Relaxed structures from a DFT study of cyclo[C(CH2CH3)CH2CH2CHCH] adsorbed on Al/Ir-terminated IrAl(110)

They can include metastable forms and reference structures, such as a clean host or a free molecule. Learned potentials proposed many of the starting structures, and made any amorphous part.

A slab (Al32C7H11Ir32), relaxed in rev-vdW-DF2 with the first 32 atoms held:
82
Lattice="10.4141 0 0 -3.4714 9.8185 0 0 0 25" pbc="T T F"
Ir 0.868 1.227 6
Al 3.471 1.227 6
Ir 6.075 1.227 6
Al 8.678 1.227 6
Al 0 3.682 6
Ir 2.603 3.682 6
Al 5.207 3.682 6
Ir 7.81 3.682 6
Ir -0.868 6.136 6
Al 1.736 6.136 6
Ir 4.339 6.136 6
Al 6.943 6.136 6
Al -1.736 8.591 6
Ir 0.868 8.591 6
Al 3.471 8.591 6
Ir 6.075 8.591 6
Al 0 0 8.126
Ir 2.603 0 8.126
Al 5.207 0 8.126
Ir 7.81 0 8.126
Ir -0.868 2.455 8.126
Al 1.736 2.455 8.126
Ir 4.339 2.455 8.126
Al 6.943 2.455 8.126
Al -1.736 4.909 8.126
Ir 0.868 4.909 8.126
Al 3.471 4.909 8.126
Ir 6.075 4.909 8.126
Ir -2.603 7.364 8.126
Al 0 7.364 8.126
Ir 2.603 7.364 8.126
Al 5.207 7.364 8.126
Ir 0.841 1.248 10.201
Ir 6.113 1.201 10.223
Ir 2.6 3.682 10.194
Ir 7.846 3.663 10.206
Ir -0.864 6.133 10.196
Ir 4.335 6.142 10.2
Ir 0.877 8.587 10.2
Ir 6.031 8.613 10.228
Al 3.468 1.225 10.254
Al 8.675 1.221 10.327
Al 0.013 3.695 10.299
Al 5.206 3.685 10.276
Al 1.735 6.134 10.261
Al 6.944 6.132 10.258
Al -1.734 8.589 10.277
Al 3.467 8.592 10.322
Ir 2.618 0.02 12.27
Ir 4.319 2.421 12.267
Ir 0.888 4.938 12.29
Ir 6.093 4.927 12.274
Ir 2.58 7.324 12.292
Ir 7.796 7.339 12.271
Ir 9.553 2.414 12.413
Al 6.873 2.503 12.389
Al -3.405 9.78 12.399
Ir 7.824 0.019 12.547
Al 1.734 2.472 12.504
Al -1.717 4.907 12.496
Al 3.497 4.869 12.504
Al 5.202 7.349 12.485
Al -0.033 7.376 12.524
Al 1.723 9.795 12.478
C 7.918 1.323 14.43
C 9.216 2.044 14.527
H 6.988 1.872 14.655
H 3.067 7.189 14.694
C 4.546 9.75 14.792
H 0.75 1.01 14.91
H 6.521 8.73 14.857
H 9.125 3.026 15.005
H 2.437 9.521 15.212
C -0.272 1.087 15.316
C 5.954 9.527 15.369
C 3.403 9.14 15.586
C 3.358 7.622 15.675
H 4.334 7.192 15.949
H -0.158 1.482 16.34
H 2.612 7.29 16.411
H 5.856 9.188 16.415
H 3.514 9.545 16.613

A slab (Al32C7H11Ir32), relaxed in rev-vdW-DF2 with the first 32 atoms held:
82
Lattice="10.4141 0 0 -3.4714 9.8185 0 0 0 25" pbc="T T F"
Ir 0.868 1.227 6
Al 3.471 1.227 6
Ir 6.075 1.227 6
Al 8.678 1.227 6
Al 0 3.682 6
Ir 2.603 3.682 6
Al 5.207 3.682 6
Ir 7.81 3.682 6
Ir -0.868 6.136 6
Al 1.736 6.136 6
Ir 4.339 6.136 6
Al 6.943 6.136 6
Al -1.736 8.591 6
Ir 0.868 8.591 6
Al 3.471 8.591 6
Ir 6.075 8.591 6
Al 0 0 8.126
Ir 2.603 0 8.126
Al 5.207 0 8.126
Ir 7.81 0 8.126
Ir -0.868 2.455 8.126
Al 1.736 2.455 8.126
Ir 4.339 2.455 8.126
Al 6.943 2.455 8.126
Al -1.736 4.909 8.126
Ir 0.868 4.909 8.126
Al 3.471 4.909 8.126
Ir 6.075 4.909 8.126
Ir -2.603 7.364 8.126
Al 0 7.364 8.126
Ir 2.603 7.364 8.126
Al 5.207 7.364 8.126
Ir 0.899 1.211 10.201
Ir 6.069 1.231 10.196
Ir 2.608 3.677 10.198
Ir 7.807 3.688 10.196
Ir 4.344 6.134 10.197
Ir -0.906 6.166 10.222
Ir 0.839 8.618 10.205
Ir 6.108 8.558 10.223
Al 3.476 1.238 10.31
Al 8.675 1.229 10.274
Al 0 3.683 10.254
Al 5.207 3.682 10.263
Al 1.738 6.133 10.277
Al 6.94 6.127 10.321
Al -1.734 8.599 10.327
Al 3.469 8.589 10.257
Ir -0.85 2.478 12.266
Ir 4.364 2.486 12.296
Ir 0.847 4.879 12.27
Ir 6.045 4.865 12.295
Ir 2.613 7.385 12.272
Ir 4.32 9.796 12.268
Al 10.359 0.056 12.386
Al 0.063 7.314 12.393
Al 5.197 0.012 12.474
Al 6.974 2.433 12.529
Al 1.755 2.455 12.501
Al 3.439 4.927 12.533
Al 8.655 4.89 12.479
Al 5.193 7.334 12.482
Ir -2.59 7.4 12.494
Ir -0.905 9.804 12.453
C -1.505 7.847 14.444
C -1.155 9.306 14.599
H -0.741 7.099 14.705
C 7.516 7.592 14.677
H 4.186 1.696 14.838
H 5.968 9.175 14.766
H 0.731 1.055 14.897
H 7.192 6.616 15.043
H 0.961 8.978 15.013
C 1.063 0.089 15.309
C 6.883 8.836 15.288
C 0.101 9.51 15.46
C 3.95 1.138 15.764
H 3.134 1.677 16.269
H 6.557 8.599 16.315
H 1.335 0.294 16.36
H 4.836 1.179 16.415
H -0.093 8.999 16.428

A slab (Al32C7H11Ir32), relaxed in rev-vdW-DF2 with the first 32 atoms held:
82
Lattice="10.4141 0 0 -3.4714 9.8185 0 0 0 25" pbc="T T F"
Ir 0.868 1.227 6
Al 3.471 1.227 6
Ir 6.075 1.227 6
Al 8.678 1.227 6
Al 0 3.682 6
Ir 2.603 3.682 6
Al 5.207 3.682 6
Ir 7.81 3.682 6
Ir -0.868 6.136 6
Al 1.736 6.136 6
Ir 4.339 6.136 6
Al 6.943 6.136 6
Al -1.736 8.591 6
Ir 0.868 8.591 6
Al 3.471 8.591 6
Ir 6.075 8.591 6
Al 0 0 8.126
Ir 2.603 0 8.126
Al 5.207 0 8.126
Ir 7.81 0 8.126
Ir -0.868 2.455 8.126
Al 1.736 2.455 8.126
Ir 4.339 2.455 8.126
Al 6.943 2.455 8.126
Al -1.736 4.909 8.126
Ir 0.868 4.909 8.126
Al 3.471 4.909 8.126
Ir 6.075 4.909 8.126
Ir -2.603 7.364 8.126
Al 0 7.364 8.126
Ir 2.603 7.364 8.126
Al 5.207 7.364 8.126
Ir 0.902 1.209 10.205
Ir 6.069 1.23 10.198
Ir 2.61 3.677 10.196
Ir 7.806 3.685 10.197
Ir 4.346 6.134 10.196
Ir -0.91 6.156 10.223
Ir 0.842 8.615 10.201
Ir 6.116 8.565 10.222
Al 3.48 1.234 10.311
Al 8.674 1.228 10.277
Al -0.001 3.679 10.256
Al 5.207 3.681 10.263
Al 1.738 6.133 10.274
Al 6.934 6.13 10.321
Al -1.729 8.594 10.327
Al 3.472 8.592 10.254
Ir -0.851 2.469 12.271
Ir 4.36 2.487 12.296
Ir 0.853 4.883 12.268
Ir 6.043 4.866 12.295
Ir 2.619 7.388 12.266
Ir 4.318 9.789 12.27
Al 10.346 0.041 12.393
Al 0.071 7.329 12.386
Al 5.201 0.018 12.502
Al 1.751 2.447 12.474
Al 6.97 2.429 12.533
Al 3.441 4.931 12.529
Al 8.655 4.884 12.481
Al 5.197 7.334 12.479
Ir -2.574 7.387 12.493
Ir -0.871 9.776 12.454
C -2.521 8.549 14.445
C -1.269 9.376 14.6
C -2.283 7.152 14.675
H 6.929 9.01 14.71
H 3.65 2.058 14.839
H -0.263 6.243 14.752
H 0.747 8.427 14.91
H 1.175 1.437 15.006
H 7.326 6.512 15.042
C -0.896 6.981 15.282
C -0.277 8.404 15.314
C 1.965 0.81 15.457
C 3.196 1.656 15.765
H 3.975 1.074 16.282
H -1.003 6.583 16.305
H 1.546 0.457 16.424
H 2.93 2.51 16.406
H -0.189 8.726 16.367

A slab (Al32C7H11Ir32), relaxed in rev-vdW-DF2 with the first 32 atoms held:
82
Lattice="10.4141 0 0 -3.4714 9.8185 0 0 0 25" pbc="T T F"
Ir 0.868 1.227 6
Al 3.471 1.227 6
Ir 6.075 1.227 6
Al 8.678 1.227 6
Al 0 3.682 6
Ir 2.603 3.682 6
Al 5.207 3.682 6
Ir 7.81 3.682 6
Ir -0.868 6.136 6
Al 1.736 6.136 6
Ir 4.339 6.136 6
Al 6.943 6.136 6
Al -1.736 8.591 6
Ir 0.868 8.591 6
Al 3.471 8.591 6
Ir 6.075 8.591 6
Al 0 0 8.126
Ir 2.603 0 8.126
Al 5.207 0 8.126
Ir 7.81 0 8.126
Ir -0.868 2.455 8.126
Al 1.736 2.455 8.126
Ir 4.339 2.455 8.126
Al 6.943 2.455 8.126
Al -1.736 4.909 8.126
Ir 0.868 4.909 8.126
Al 3.471 4.909 8.126
Ir 6.075 4.909 8.126
Ir -2.603 7.364 8.126
Al 0 7.364 8.126
Ir 2.603 7.364 8.126
Al 5.207 7.364 8.126
Ir 0.863 1.23 10.197
Ir 6.106 1.212 10.204
Ir 2.6 3.686 10.199
Ir 7.815 3.679 10.194
Ir -0.862 6.136 10.195
Ir 4.298 6.156 10.228
Ir 0.908 8.565 10.223
Ir 6.047 8.617 10.2
Al 3.467 1.231 10.28
Al 8.688 1.238 10.309
Al -0.002 3.679 10.258
Al 5.206 3.677 10.254
Al 1.73 6.133 10.326
Al 6.944 6.135 10.276
Al -1.739 8.593 10.251
Al 3.473 8.586 10.322
Ir -0.845 2.49 12.294
Ir 4.364 2.471 12.274
Ir 0.829 4.857 12.288
Ir 6.057 4.878 12.265
Ir -2.584 7.39 12.265
Ir -0.892 9.786 12.268
Al 5.136 0.045 12.389
Al 5.28 7.332 12.402
Ir 4.331 9.761 12.425
Al 10.403 0.023 12.512
Al 1.764 2.424 12.534
Al 6.97 2.447 12.494
Al 3.451 4.888 12.487
Al 8.642 4.926 12.53
Al -0.006 7.333 12.464
Ir 2.64 7.387 12.515
C 2.601 8.527 14.448
C 3.764 9.485 14.513
H 5.196 6.707 14.595
C 3.019 7.179 14.743
H 1.601 8.875 14.746
H 6.956 0.639 14.939
H 1.13 6.148 14.966
C 4.473 7.245 15.244
H 5.838 8.993 15.189
H 2.528 5.198 15.442
C 4.788 8.745 15.4
C 2.101 6.216 15.479
H 4.564 6.714 16.205
H 4.593 9.037 16.449
C 1.88 6.632 16.94
H 1.405 7.623 16.998
H 1.221 5.912 17.444
H 2.821 6.675 17.508

A slab (Al32C7H11Ir32), relaxed in rev-vdW-DF2 with the first 32 atoms held:
82
Lattice="10.4141 0 0 -3.4714 9.8185 0 0 0 25" pbc="T T F"
Ir 0.868 1.227 6
Al 3.471 1.227 6
Ir 6.075 1.227 6
Al 8.678 1.227 6
Al 0 3.682 6
Ir 2.603 3.682 6
Al 5.207 3.682 6
Ir 7.81 3.682 6
Ir -0.868 6.136 6
Al 1.736 6.136 6
Ir 4.339 6.136 6
Al 6.943 6.136 6
Al -1.736 8.591 6
Ir 0.868 8.591 6
Al 3.471 8.591 6
Ir 6.075 8.591 6
Al 0 0 8.126
Ir 2.603 0 8.126
Al 5.207 0 8.126
Ir 7.81 0 8.126
Ir -0.868 2.455 8.126
Al 1.736 2.455 8.126
Ir 4.339 2.455 8.126
Al 6.943 2.455 8.126
Al -1.736 4.909 8.126
Ir 0.868 4.909 8.126
Al 3.471 4.909 8.126
Ir 6.075 4.909 8.126
Ir -2.603 7.364 8.126
Al 0 7.364 8.126
Ir 2.603 7.364 8.126
Al 5.207 7.364 8.126
Ir 0.901 1.209 10.2
Ir 6.07 1.23 10.192
Al 0.003 3.68 10.25
Ir 2.607 3.679 10.196
Ir 7.806 3.689 10.196
Ir 4.346 6.134 10.201
Ir -0.907 6.166 10.225
Ir 0.842 8.614 10.204
Ir 6.107 8.557 10.232
Al 3.478 1.239 10.304
Al 8.678 1.228 10.274
Al 5.203 3.678 10.257
Al 1.741 6.134 10.28
Al 6.944 6.134 10.326
Al -1.744 8.586 10.329
Al 3.466 8.586 10.254
Ir -0.852 2.486 12.261
Ir 4.362 2.483 12.291
Ir 0.847 4.879 12.269
Ir 6.041 4.861 12.287
Ir 2.612 7.391 12.276
Ir 4.317 9.787 12.261
Al 10.363 0.062 12.397
Al 0.066 7.315 12.396
Ir -0.915 9.79 12.422
Al 5.193 0.02 12.493
Al 6.968 2.415 12.503
Al 1.758 2.454 12.508
Al 3.433 4.924 12.531
Al 8.663 4.904 12.458
Al 5.193 7.337 12.495
Ir -2.595 7.407 12.548
C -1.531 7.786 14.483
C -0.977 9.191 14.512
H 6.38 9.729 14.527
H 6.884 4.793 14.658
H -0.889 6.954 14.803
C 7.472 7.78 14.782
H 0.036 9.231 14.933
H 1.412 1.212 15.176
C 7.087 9.212 15.211
C 1.48 0.135 15.386
H 5.719 6.775 15.528
H 8.371 5.179 15.572
C 7.273 5.279 15.574
C 6.815 6.724 15.659
H 6.518 9.178 16.154
H 1.801 0.032 16.441
H 6.887 4.705 16.43
H 6.994 7.079 16.694
